Relaxed structures from a DFT study of Al on Zr's site in a stack of amorphous ZrO2 between TiN(001) electrodes with 5.2 more O per nm²

They can include metastable forms and reference structures, such as a clean host or a free molecule. Learned potentials proposed many of the starting structures, and made any amorphous part.

A periodic cell (AlN65O116Ti65Zr51), relaxed in r2SCAN:
298
Lattice="10.79 0 0 0 10.79 0 -0.3467 -0.4592 28.3002" pbc="T T T"
Ti 5.034 5.856 0.007
Ti 2.499 7.531 0.014
Ti 6.694 8.28 0.024
N 10.401 0.416 0.093
N 7.933 2.076 0.114
N 1.297 2.94 0.137
N 2.928 5.461 0.119
N 7.105 6.24 0.141
N 0.458 7.152 0.117
N 8.765 8.724 0.133
N 6.256 10.393 0.115
N 3.768 1.272 0.222
N 5.448 3.754 0.152
N 9.613 4.562 0.156
N 4.583 7.895 0.246
Ti 4.189 9.937 0.169
N 2.137 9.527 0.262
N 10.013 2.491 2.147
N 3.356 3.345 2.15
N 8.355 0.009 2.158
Ti 10.433 0.4 2.16
N 1.697 0.842 2.19
Ti 3.745 1.282 2.236
N 5.859 1.672 2.167
Ti 7.958 2.09 2.195
Ti 1.276 2.891 2.206
Ti 5.456 3.75 2.223
N 7.526 4.155 2.178
Ti 9.603 4.58 2.188
N 0.871 5.003 2.159
Ti 2.92 5.4 2.226
N 5.025 5.816 2.178
Ti 7.131 6.224 2.231
N 9.184 6.653 2.17
Ti 0.437 7.101 2.193
N 2.521 7.481 2.189
N 6.697 8.31 2.184
Ti 8.804 8.738 2.182
N 0.043 9.149 2.232
N 4.196 9.972 2.239
Ti 6.301 10.396 2.236
Ti 4.605 7.87 2.26
Ti 2.067 9.575 2.26
Ti 8.355 0.002 4.313
N 10.427 0.419 4.306
N 3.781 1.25 4.342
Ti 5.867 1.662 4.301
N 7.938 2.075 4.3
Ti 10.012 2.487 4.301
N 1.292 2.911 4.323
Ti 3.363 3.329 4.324
N 5.445 3.739 4.314
Ti 7.531 4.146 4.323
N 9.597 4.568 4.309
Ti 0.872 4.992 4.322
N 2.947 5.4 4.323
Ti 5.027 5.817 4.311
N 7.111 6.226 4.327
Ti 9.187 6.646 4.306
N 0.458 7.063 4.329
Ti 2.522 7.477 4.344
Ti 6.703 8.306 4.291
N 8.764 8.716 4.316
Ti 4.205 9.963 4.309
N 6.28 10.378 4.325
Ti 1.701 0.831 4.368
N 4.618 7.889 4.351
Ti 0.042 9.135 4.373
N 2.122 9.552 4.368
N 8.348 -0.003 6.438
Ti 10.425 0.427 6.434
N 5.866 1.661 6.447
Ti 7.945 2.06 6.396
N 10.014 2.484 6.437
Ti 1.289 2.905 6.423
Ti 5.434 3.726 6.399
N 7.523 4.133 6.449
Ti 9.608 4.562 6.437
Ti 2.947 5.408 6.421
N 5.033 5.801 6.447
Ti 7.132 6.224 6.432
Ti 8.728 8.696 6.438
Ti 6.247 10.362 6.438
N 1.718 0.826 6.491
Ti 3.805 1.222 6.455
N 3.365 3.319 6.475
N 0.881 4.977 6.476
N 9.173 6.636 6.452
Ti 0.414 7.035 6.452
N 2.537 7.471 6.489
Ti 4.662 7.899 6.462
N 6.698 8.29 6.468
N 0.053 9.126 6.485
Ti 2.182 9.545 6.463
N 4.21 9.952 6.459
N 9.607 4.527 8.445
N 10.4 0.424 8.453
N 3.822 1.243 8.5
N 7.953 2.05 8.473
N 5.432 3.726 8.468
N 2.959 5.4 8.502
N 7.119 6.138 8.481
N 0.419 7.035 8.538
N 4.634 7.847 8.45
N 8.769 8.74 8.465
N 6.273 10.406 8.456
N 1.282 2.889 8.582
Ti 7.555 4.074 8.636
Ti -0.016 9.113 8.634
N 2.181 9.548 8.631
Ti 8.332 0.036 8.704
Ti 1.73 0.813 8.671
Ti 3.391 3.324 8.718
Ti 5.027 5.757 8.739
Ti 2.575 7.455 8.698
Ti 5.82 1.705 8.779
Ti 10.014 2.474 8.846
Ti 0.863 5.003 8.755
Ti 9.088 6.636 9.039
Ti 6.747 8.246 9.036
Ti 4.445 9.88 9.119
O 7.79 7.536 10.423
O 5.688 8.946 10.431
O 8.156 0.04 10.502
O 1.54 0.802 10.499
O 7.664 3.861 10.474
O 5.131 5.814 10.529
O 2.683 7.637 10.54
O 0.033 9.232 10.47
O 5.893 1.887 10.586
O 3.292 3.211 10.57
O 0.99 4.833 10.581
O 10.059 2.494 10.659
O 9.388 5.871 10.668
O 3.904 10.449 10.853
Zr 2.042 9.586 11.145
Zr 1.353 2.828 11.327
Zr 7.336 5.611 11.554
Zr 7.869 1.963 11.715
Zr 9.208 9.44 11.914
Zr 3.895 6.611 12.114
Zr 4.62 2.667 12.235
Zr -0.121 5.699 12.269
Zr 5.503 9.801 12.341
O 6.27 3.921 12.539
O 10.177 7.684 12.495
O 7.391 8.937 12.539
O 9.265 0.547 12.564
O 2.596 1.885 12.696
O 3.828 8.569 12.72
O 6.266 0.91 12.826
O 5.977 6.531 12.796
O 3.727 4.597 12.914
O 1.846 6.607 12.864
O 1.106 9.899 12.868
O 0.893 3.998 12.995
O 8.758 5.207 13.036
O 8.402 2.585 13.566
O 4.091 -0.055 13.905
Zr 2.121 0.558 14.208
O 4.78 2.667 14.236
Zr 0.464 8.224 14.197
O 9.328 9.291 14.196
Zr 5.459 4.907 14.327
O 3.973 6.545 14.302
Zr 2.145 5.155 14.397
O 5.875 9.086 14.396
O 0.205 6.122 14.52
Zr 7.527 8.027 14.546
Zr 9.148 0.843 14.583
O 0.316 1.375 14.645
Zr 8.47 4.218 14.97
O 7.187 6.054 14.975
Zr 3.95 8.604 14.995
Zr 5.463 0.963 15.123
O 2.072 9.343 15.101
O 7.382 0.686 15.733
O 6.703 3.731 15.726
O 2.488 1.482 15.968
O 9.281 2.565 15.997
O 1.044 4.13 15.974
O 4.302 4.691 16.041
O 2.255 6.477 16.147
O -0.017 8.079 16.122
O 4.625 10.123 16.401
O 9.755 0.014 16.481
O 9.237 5.381 16.531
Zr 0.52 2.289 16.604
O 7.434 8.23 16.583
O 4.697 7.537 16.67
O 4.946 1.855 16.84
Zr 0.352 6.085 16.836
Al 3.74 6.097 17.01
Zr 5.451 3.687 17.592
Zr 8.392 1.01 17.665
Zr 0.031 9.433 17.658
O 1.09 0.47 17.799
Zr 8.074 6.536 17.819
Zr 5.666 9.055 17.839
Zr 3.248 1.144 17.919
O 9.997 7.431 18.269
O 9.922 2.267 18.427
O 1.841 2.732 18.402
O 6.676 5.182 18.405
O 7.123 2.517 18.546
O 3.93 5.086 18.456
O 7.005 -0.231 18.554
O 1.158 5.559 18.641
O 1.7 8.836 18.637
O 4.438 -0.273 18.958
O 4.353 2.545 19.096
O 9.614 10.432 19.064
O 7.162 7.892 19.175
O 4.518 7.965 19.2
O 9.113 5.379 19.298
Zr 0.367 1.252 19.689
Zr 2.718 4.033 19.756
O 2.345 0.558 19.935
Zr 8 3.836 19.97
Zr 0.005 6.571 20.046
Zr 3.031 9.197 20.041
Zr 5.915 1.024 20.115
Zr 8.141 9.446 20.51
Zr 5.764 6.986 20.564
O 7.909 0.775 20.815
O 9.939 8.336 20.768
O 6.085 9.814 20.948
O 1.154 2.725 21.005
O 6.358 2.876 21.003
O 1.603 7.788 21.07
O 1.612 5.227 21.184
O 7.059 5.284 21.191
O 4.382 5.53 21.238
O 9.348 3.038 21.306
O 3.544 3.197 21.509
O 0.158 0.344 21.591
O 9.918 5.689 21.692
O 4.283 7.962 21.75
O 4.669 0.858 21.804
O 7.229 7.767 21.751
Zr 2.645 1.356 21.891
O 2.75 9.975 22.003
Zr 5.36 3.982 22.314
Zr 0.431 9.075 22.323
Zr 0.176 4.102 22.372
Zr 2.76 6.469 22.381
Zr 8.987 1.224 22.531
O 8.863 9.851 22.466
Zr 4.939 9.73 22.674
Zr 8.155 6.275 22.762
O 9.929 7.728 23.546
O 7.713 2.382 23.621
O 1.834 7.856 23.635
O 10.38 2.575 23.702
O 6.559 5.208 23.675
O 2.119 1.891 23.805
O 1.345 5.277 23.851
O 4.77 2.975 23.954
O 9.436 5.005 24.049
O 3.901 5.745 23.969
O 6.586 9.998 23.984
O 1.036 10.186 24.029
O 3.949 -0.137 24.414
O 7.503 7.426 24.386
O 4.61 8.309 24.423
O 9.437 0.329 24.45
Zr 8.566 9.237 24.469
Zr 0.46 1.127 24.949
Zr 5.643 6.602 24.918
Zr 8.63 3.359 24.991
Zr 3.795 1.83 25.122
Zr 2.43 9.126 25.072
Zr -0.257 6.462 25.185
Zr 2.681 5.199 25.578
Zr 5.627 9.852 25.795
O 9.968 8.287 26.027
O 2.024 1.152 26.308
O 9.826 2.199 26.325
O 0.673 4.792 26.331
O 2.005 7.114 26.251
O 7.743 10.102 26.338
O 5.317 1.068 26.412
O 3.149 3.38 26.365
O 7.199 3.677 26.37
O 4.599 5.629 26.436
O 8.99 5.916 26.411
O 6.14 7.917 26.511
O 0.857 9.944 26.53
O 3.747 9.447 26.639
Ti -0.242 8.805 27.748
Ti 1.449 0.34 27.949
Ti 7.154 3.696 28.131
Ti 7.972 10.323 28.128
Ti 9.685 2.064 28.176
Ti 2.977 2.895 28.249
Ti 0.524 4.548 28.155
Ti 8.832 6.205 28.155
Ti 5.49 1.252 28.279

A periodic cell (AlN65O116Ti65Zr51), relaxed in r2SCAN:
298
Lattice="10.79 0 0 0 10.79 0 -0.3467 -0.4592 28.3002" pbc="T T T"
Ti 5.041 5.856 0.004
Ti 2.506 7.53 0.011
Ti 6.697 8.281 0.016
N 10.408 0.415 0.087
N 7.938 2.076 0.11
N 1.3 2.942 0.132
N 5.455 3.754 0.148
N 2.932 5.463 0.117
N 7.109 6.239 0.136
N 0.461 7.153 0.109
N 8.771 8.724 0.126
N 6.26 10.39 0.11
N 3.769 1.272 0.216
N 9.619 4.561 0.151
N 4.589 7.894 0.24
Ti 4.191 9.938 0.165
N 2.141 9.527 0.261
N 10.02 2.492 2.143
N 3.363 3.347 2.149
N 8.362 0.01 2.154
Ti 10.44 0.401 2.16
N 1.703 0.843 2.189
Ti 3.749 1.282 2.233
N 5.865 1.673 2.164
Ti 7.966 2.09 2.192
Ti 1.28 2.893 2.206
Ti 5.466 3.753 2.222
N 7.533 4.157 2.176
Ti 9.609 4.58 2.187
N 0.877 5.005 2.156
Ti 2.926 5.404 2.226
N 5.032 5.818 2.176
Ti 7.137 6.226 2.228
N 9.19 6.654 2.165
Ti 0.443 7.102 2.192
N 2.528 7.482 2.187
N 6.704 8.311 2.18
Ti 8.81 8.74 2.18
N 0.05 9.15 2.229
N 4.203 9.973 2.236
Ti 6.308 10.395 2.233
Ti 4.613 7.871 2.257
Ti 2.074 9.575 2.26
Ti 8.363 0.004 4.313
N 10.435 0.421 4.306
N 3.79 1.252 4.343
Ti 5.875 1.665 4.301
N 7.947 2.079 4.301
Ti 10.02 2.49 4.301
N 1.3 2.914 4.324
Ti 3.372 3.332 4.32
N 5.454 3.742 4.317
Ti 7.539 4.15 4.324
N 9.605 4.571 4.311
Ti 0.881 4.995 4.322
N 2.956 5.403 4.326
Ti 5.036 5.82 4.311
N 7.119 6.229 4.329
Ti 9.196 6.648 4.304
N 0.467 7.066 4.331
Ti 2.531 7.48 4.344
Ti 6.712 8.307 4.291
N 8.773 8.718 4.316
Ti 4.214 9.964 4.308
N 6.288 10.38 4.326
Ti 1.709 0.833 4.365
N 4.627 7.891 4.352
Ti 0.05 9.137 4.373
N 2.131 9.554 4.37
N 8.358 0.001 6.438
Ti 10.438 0.43 6.436
N 5.875 1.666 6.449
Ti 7.956 2.068 6.4
N 10.024 2.489 6.438
Ti 1.299 2.909 6.426
Ti 5.445 3.735 6.405
Ti 9.618 4.568 6.442
Ti 2.959 5.411 6.427
Ti 7.144 6.228 6.441
N 9.184 6.64 6.446
Ti 8.739 8.696 6.444
Ti 6.256 10.363 6.44
N 1.728 0.83 6.491
Ti 3.812 1.228 6.458
N 3.376 3.324 6.475
N 7.534 4.139 6.455
N 0.892 4.982 6.479
N 5.045 5.806 6.452
Ti 0.423 7.038 6.456
N 2.547 7.474 6.491
Ti 4.673 7.898 6.468
N 6.709 8.294 6.466
N 0.064 9.129 6.487
Ti 2.192 9.549 6.466
N 4.221 9.955 6.459
N 10.414 0.429 8.455
N 3.833 1.251 8.501
N 7.966 2.056 8.477
N 5.442 3.736 8.477
N 9.619 4.539 8.46
N 2.975 5.405 8.511
N 7.137 6.149 8.497
N 0.428 7.035 8.549
N 4.647 7.848 8.457
N 8.781 8.743 8.472
N 6.284 10.409 8.458
N 1.294 2.895 8.578
Ti -0.003 9.119 8.65
N 2.194 9.551 8.633
Ti 8.345 0.042 8.7
Ti 1.742 0.816 8.693
Ti 3.398 3.329 8.734
Ti 7.569 4.083 8.658
Ti 2.584 7.46 8.707
Ti 5.828 1.711 8.776
Ti 0.877 5.004 8.773
Ti 5.043 5.765 8.772
Ti 10.03 2.479 8.855
Ti 9.117 6.626 9.086
Ti 6.771 8.245 9.056
Ti 4.461 9.877 9.122
O 7.828 7.545 10.448
O 5.697 8.945 10.439
O 8.17 0.041 10.496
O 1.558 0.807 10.508
O 7.68 3.866 10.489
O 2.685 7.632 10.542
O 0.054 9.247 10.476
O 5.904 1.9 10.582
O 3.294 3.223 10.579
O 1.006 4.837 10.599
O 5.17 5.839 10.567
O 10.074 2.493 10.664
O 9.414 5.861 10.722
O 3.918 10.459 10.851
Zr 2.069 9.584 11.176
Zr 1.353 2.846 11.371
Zr 7.373 5.618 11.601
Zr 7.874 1.946 11.705
Zr 9.205 9.432 11.915
Zr 3.898 6.626 12.135
Zr 4.636 2.685 12.232
Zr -0.045 5.706 12.328
Zr 5.479 9.807 12.357
O 10.247 7.708 12.484
O 7.378 8.966 12.535
O 9.276 0.546 12.556
O 6.294 3.94 12.57
O 2.61 1.892 12.702
O 3.768 8.594 12.701
O 6.284 0.899 12.809
O 3.764 4.609 12.93
O 1.909 6.557 12.862
O 6.098 6.599 12.873
O 1.119 9.946 12.886
O 0.896 3.993 13.036
O 8.769 5.308 13.134
O 8.419 2.597 13.549
O 4.087 -0.046 13.925
Zr 2.128 0.592 14.231
O 4.778 2.614 14.209
Zr 0.442 8.297 14.213
O 9.306 9.29 14.174
O 4.027 6.577 14.296
Zr 5.419 4.878 14.376
O 5.811 9.016 14.371
Zr 7.432 7.944 14.465
Zr 9.15 0.847 14.573
Zr 2.28 5.202 14.551
O 0.294 6.2 14.561
O 0.308 1.407 14.662
Zr 8.423 4.2 14.969
Zr 5.455 0.964 15.148
O 7.108 6.017 15.146
Zr 3.895 8.568 15.053
O 2.049 9.396 15.135
O 7.382 0.702 15.72
O 6.639 3.678 15.733
O 4.116 4.532 15.888
O 2.442 1.51 16.021
O 9.264 2.59 15.992
O 1.046 4.204 16.07
O -0.06 8.154 16.133
O 2.286 6.618 16.168
O 4.668 10.103 16.381
O 9.736 0.032 16.474
O 9.249 5.407 16.452
O 7.348 8.217 16.546
Zr 0.492 2.343 16.624
Zr 0.333 6.187 16.776
O 4.549 7.554 16.76
O 4.89 1.837 16.87
Zr 5.311 3.758 17.457
Zr 8.338 1.012 17.656
Zr 8.005 6.521 17.679
Al 3.288 6.58 17.73
Zr -0.034 9.495 17.682
Zr 5.596 9.012 17.835
O 1.021 0.547 17.854
Zr 3.176 1.158 17.964
O 9.9 7.466 18.239
O 6.707 5.108 18.341
O 9.86 2.297 18.428
O 3.925 5.049 18.445
O 6.955 -0.249 18.541
O 7.09 2.468 18.547
O 1.802 2.792 18.491
O 1.494 6.099 18.54
O 1.671 8.909 18.609
O 4.356 10.444 18.941
O 4.333 2.515 19.129
O 4.222 7.733 19.143
O 7.021 7.819 19.119
O 9.537 10.452 19.077
O 9.233 5.304 19.171
Zr 0.319 1.352 19.741
Zr 8.01 3.828 19.86
Zr 2.85 3.973 19.875
O 2.3 0.566 19.974
Zr -0.025 6.621 19.983
Zr 5.887 1.025 20.071
Zr 2.96 9.204 20.061
Zr 5.723 6.916 20.546
Zr 8.065 9.421 20.496
O 9.884 8.299 20.744
O 7.814 0.702 20.864
O 5.99 9.731 20.852
O 6.387 2.862 20.983
O 1.212 2.718 21.084
O 1.594 5.226 21.113
O 7.077 5.291 21.123
O 1.551 7.808 21.073
O 9.39 2.944 21.2
O 4.359 5.439 21.207
O 0.114 0.335 21.595
O 3.596 3.133 21.584
O 9.894 5.668 21.635
O 7.175 7.757 21.725
O 4.266 7.901 21.744
O 4.689 0.82 21.8
Zr 2.656 1.302 21.937
O 2.763 9.95 22.026
Zr 5.42 3.923 22.34
Zr 0.163 4.103 22.346
Zr 0.368 9.063 22.336
Zr 2.726 6.451 22.372
Zr 8.963 1.207 22.509
O 8.856 9.813 22.453
Zr 8.159 6.282 22.722
Zr 4.942 9.689 22.656
O 9.916 7.711 23.527
O 7.704 2.431 23.572
O 6.559 5.222 23.632
O 1.813 7.841 23.63
O 10.368 2.578 23.68
O 2.114 1.886 23.825
O 1.346 5.253 23.808
O 4.798 2.953 23.986
O 9.427 5.011 24.023
O 3.891 5.748 23.953
O 6.579 9.993 23.966
O 1.011 10.177 24.019
O 3.943 -0.143 24.4
O 9.41 0.338 24.425
O 7.496 7.426 24.358
O 4.606 8.302 24.411
Zr 8.554 9.229 24.474
Zr 0.444 1.13 24.937
Zr 5.637 6.6 24.903
Zr 8.633 3.361 24.973
Zr 3.792 1.817 25.143
Zr 2.419 9.12 25.064
Zr -0.268 6.454 25.188
Zr 2.684 5.19 25.568
Zr 5.62 9.848 25.786
O 9.959 8.279 26.009
O 2.011 7.108 26.241
O 2.006 1.134 26.297
O 9.827 2.199 26.312
O 0.675 4.795 26.316
O 7.738 10.099 26.329
O 5.319 1.057 26.411
O 3.139 3.373 26.368
O 7.206 3.673 26.358
O 4.598 5.623 26.422
O 8.986 5.904 26.404
O 6.14 7.912 26.497
O 0.857 9.919 26.523
O 3.743 9.442 26.629
Ti -0.24 8.798 27.746
Ti 1.447 0.33 27.943
Ti 7.158 3.694 28.122
Ti 7.977 10.322 28.124
Ti 9.693 2.066 28.173
Ti 0.529 4.551 28.151
Ti 8.835 6.204 28.156
Ti 5.496 1.251 28.284
Ti 2.98 2.899 28.267

A periodic cell (AlN65O116Ti65Zr51), relaxed in r2SCAN:
298
Lattice="10.79 0 0 0 10.79 0 -0.3467 -0.4592 28.3002" pbc="T T T"
Ti 5.02 5.844 0.009
Ti 2.48 7.52 0.029
Ti 6.677 8.267 0.015
N 10.384 0.404 0.091
N 7.918 2.063 0.107
N 1.284 2.926 0.131
N 5.434 3.739 0.144
N 9.596 4.549 0.149
N 2.916 5.446 0.106
N 7.09 6.227 0.134
N 0.44 7.141 0.108
N 8.751 8.712 0.126
N 6.243 10.377 0.107
N 3.757 1.255 0.215
N 4.569 7.882 0.24
Ti 4.177 9.925 0.16
N 2.12 9.519 0.252
N 9.995 2.482 2.141
N 3.339 3.334 2.143
N 0.854 4.994 2.15
N 8.336 -0.001 2.15
Ti 10.413 0.391 2.157
N 1.679 0.833 2.184
Ti 3.729 1.272 2.23
N 5.841 1.661 2.159
Ti 7.939 2.08 2.189
Ti 1.26 2.881 2.201
Ti 5.437 3.738 2.216
N 7.507 4.146 2.17
Ti 9.584 4.57 2.182
Ti 2.904 5.386 2.22
N 5.007 5.807 2.174
Ti 7.114 6.214 2.224
N 9.165 6.644 2.162
Ti 0.416 7.093 2.188
N 2.502 7.472 2.179
N 6.678 8.3 2.176
Ti 8.785 8.729 2.177
N 0.024 9.141 2.226
N 4.178 9.962 2.23
Ti 6.284 10.385 2.229
Ti 4.589 7.863 2.253
Ti 2.048 9.569 2.256
Ti 8.334 -0.005 4.303
N 10.404 0.413 4.303
N 3.759 1.244 4.337
Ti 5.845 1.655 4.296
N 7.917 2.069 4.295
Ti 9.99 2.481 4.296
N 1.27 2.906 4.318
Ti 3.341 3.323 4.321
N 5.423 3.733 4.308
Ti 7.509 4.14 4.316
N 9.576 4.563 4.302
Ti 0.85 4.988 4.312
N 2.925 5.396 4.318
Ti 5.004 5.813 4.306
N 7.088 6.221 4.319
Ti 9.165 6.641 4.3
N 0.436 7.059 4.325
Ti 2.501 7.473 4.332
N 4.595 7.884 4.347
Ti 6.679 8.301 4.285
N 8.742 8.711 4.312
Ti 4.182 9.957 4.302
N 6.258 10.372 4.32
Ti 1.678 0.826 4.365
Ti 0.019 9.131 4.37
N 2.099 9.547 4.364
N 8.322 -0.008 6.428
Ti 10.393 0.42 6.437
N 5.839 1.659 6.439
Ti 7.92 2.052 6.392
N 9.989 2.482 6.431
Ti 1.264 2.908 6.42
Ti 5.405 3.724 6.391
N 7.497 4.129 6.437
Ti 9.585 4.564 6.43
Ti 2.921 5.414 6.418
N 5.005 5.801 6.446
Ti 7.102 6.223 6.422
N 9.147 6.636 6.443
Ti 8.701 8.696 6.436
N 4.183 9.951 6.449
Ti 6.226 10.359 6.437
N 1.69 0.824 6.488
Ti 3.78 1.214 6.45
N 3.339 3.317 6.47
N 0.857 4.979 6.465
Ti 0.394 7.037 6.45
N 2.513 7.472 6.487
Ti 4.631 7.902 6.46
N 6.67 8.29 6.461
N 0.026 9.125 6.489
Ti 2.153 9.54 6.458
N 9.576 4.543 8.434
N 10.368 0.42 8.453
N 3.791 1.236 8.498
N 7.925 2.05 8.467
N 5.404 3.732 8.467
N 2.936 5.408 8.503
N 7.078 6.125 8.45
N 0.398 7.045 8.529
N 4.606 7.857 8.456
N 8.734 8.728 8.469
N 6.245 10.414 8.451
N 1.257 2.898 8.57
Ti 7.522 4.081 8.613
Ti -0.053 9.106 8.639
N 2.144 9.55 8.642
Ti 1.696 0.817 8.661
Ti 3.364 3.325 8.707
Ti 4.998 5.759 8.739
Ti 2.559 7.467 8.728
Ti 8.301 0.033 8.75
Ti 5.8 1.699 8.766
Ti 9.983 2.486 8.828
Ti 0.835 5.021 8.764
Ti 9.035 6.643 9.021
Ti 6.692 8.256 9.025
Ti 4.41 9.902 9.147
O 7.648 7.486 10.405
O 5.663 8.992 10.435
O 8.138 0.008 10.519
O 1.486 0.809 10.49
O 7.66 3.908 10.452
O -0.023 9.217 10.501
O 5.848 1.85 10.566
O 10.041 2.555 10.624
O 3.268 3.214 10.555
O 0.967 4.874 10.572
O 5.109 5.869 10.552
O 2.668 7.661 10.571
O 9.379 5.964 10.654
O 3.857 10.445 10.889
Zr 1.976 9.616 11.126
Zr 1.31 2.859 11.314
Zr 7.238 5.646 11.54
Zr 7.801 2.127 11.764
Zr 9.259 9.587 12.014
Zr 4.565 2.608 12.2
Zr 3.86 6.562 12.157
Zr 10.577 5.749 12.286
O 6.204 3.81 12.421
Zr 5.531 9.819 12.355
O 9.279 0.754 12.505
O 7.425 8.959 12.575
O 2.547 1.894 12.678
O 10.09 7.75 12.707
O 3.958 8.494 12.792
O 6.249 0.956 12.855
O 0.818 4.009 12.947
O 3.647 4.544 12.911
O 1.737 6.643 12.876
O 1.112 9.858 12.891
O 8.63 5.272 12.98
O 5.95 6.334 12.958
O 8.405 2.767 13.57
O 4.062 -0.03 13.84
Zr 2.106 0.563 14.206
O 9.32 9.666 14.195
O 4.763 2.708 14.258
O 3.905 6.46 14.299
Zr 0.625 8.087 14.272
Zr 5.342 4.803 14.36
Zr 2.048 5.144 14.383
Zr 9.193 1.063 14.541
O -0.056 5.873 14.482
O 5.905 9.276 14.476
O 0.376 1.515 14.611
Zr 7.746 8.411 14.696
Zr 8.681 4.476 14.974
Zr 3.963 8.581 14.979
Zr 5.468 0.936 15.074
O 2.08 9.406 15.158
O 7.793 6.526 15.353
O 6.84 4.054 15.611
O 7.407 0.86 15.707
O 1.925 6.838 15.652
O 2.512 1.474 15.969
O 9.39 2.719 15.976
O 10.447 8.096 16.008
O 1.233 4.194 16.061
O 4.527 4.96 16.268
O 9.812 0.207 16.472
O 4.905 7.671 16.536
O 4.542 10.274 16.463
Zr 0.595 2.305 16.625
O 4.955 1.985 16.73
O 7.533 8.687 16.715
O 9.408 5.279 16.768
Zr 0.442 6.11 16.855
Zr 8.418 1.15 17.618
Zr 5.507 3.64 17.628
Al 4.627 6.276 17.602
Zr 8.116 6.723 17.557
Zr 0.004 9.463 17.558
O 1.126 0.45 17.778
Zr 5.741 9.17 17.826
Zr 3.336 1.019 17.876
O 6.349 5.772 18.161
O 10.046 7.479 18.257
O 1.93 2.67 18.405
O 7.304 2.87 18.42
O 6.901 0.055 18.489
O 9.99 2.297 18.464
O 1.683 8.801 18.532
O 4.05 4.9 18.655
O 1.18 5.571 18.676
O 4.502 7.659 18.963
O 4.44 10.33 19.038
O 9.616 10.406 19.001
O 4.505 2.299 19.088
O 7.189 8.068 19.147
O 8.921 5.512 19.273
Zr 0.408 1.188 19.673
Zr 2.705 3.949 19.802
O 2.368 0.477 19.905
Zr 8.183 3.837 20.048
Zr -0.05 6.558 20.015
Zr 2.997 9.078 19.981
Zr 5.928 1.004 20.198
Zr 5.883 6.889 20.455
Zr 8.207 9.446 20.512
O 8.007 0.784 20.779
O 9.968 8.32 20.787
O 1.196 2.658 21.011
O 6.445 2.85 20.98
O 1.605 7.712 21.025
O 6.186 9.846 20.998
O 1.665 5.163 21.228
O 7.072 5.23 21.173
O 9.451 2.977 21.344
O 4.466 5.52 21.34
O 3.61 3.116 21.465
O 4.327 7.967 21.55
O 0.195 0.287 21.579
O 9.902 5.587 21.641
O 7.266 7.706 21.69
O 4.668 0.803 21.858
Zr 2.645 1.272 21.884
O 2.736 9.897 21.951
Zr 5.412 3.929 22.311
Zr 0.482 9.028 22.322
Zr 0.235 4.078 22.419
Zr 2.827 6.441 22.356
Zr 9.031 1.184 22.542
O 8.879 9.82 22.482
Zr 4.953 9.663 22.645
Zr 8.178 6.249 22.766
O 9.955 7.675 23.543
O 7.74 2.353 23.603
O 1.891 7.837 23.592
O 10.408 2.539 23.723
O 6.597 5.167 23.673
O 2.132 1.851 23.789
O 1.353 5.257 23.869
O 4.8 2.941 23.951
O 9.462 4.971 24.039
O 3.903 5.709 23.988
O 6.592 9.956 23.974
O 1.055 10.152 24.021
O 3.949 -0.189 24.398
O 7.509 7.402 24.358
O 4.625 8.25 24.36
O 9.456 0.293 24.462
Zr 8.578 9.209 24.474
Zr 5.653 6.559 24.911
Zr 0.475 1.089 24.967
Zr 8.636 3.335 24.988
Zr 3.803 1.797 25.104
Zr 2.433 9.085 25.071
Zr -0.255 6.436 25.212
Zr 2.679 5.183 25.59
Zr 5.629 9.826 25.776
O 9.96 8.273 26.023
O 1.972 7.104 26.23
O 2.038 1.138 26.313
O 9.82 2.174 26.323
O 3.156 3.357 26.346
O 0.662 4.766 26.335
O 7.735 10.085 26.331
O 5.31 1.038 26.401
O 7.196 3.655 26.358
O 4.595 5.618 26.438
O 8.971 5.896 26.402
O 6.135 7.893 26.492
O 0.84 9.948 26.52
O 3.754 9.401 26.622
Ti -0.255 8.799 27.747
Ti 1.437 0.328 27.954
Ti 7.14 3.682 28.121
Ti 7.957 10.308 28.125
Ti 9.668 2.048 28.175
Ti 2.966 2.878 28.23
Ti 0.51 4.53 28.162
Ti 8.817 6.194 28.151
Ti 5.477 1.236 28.273
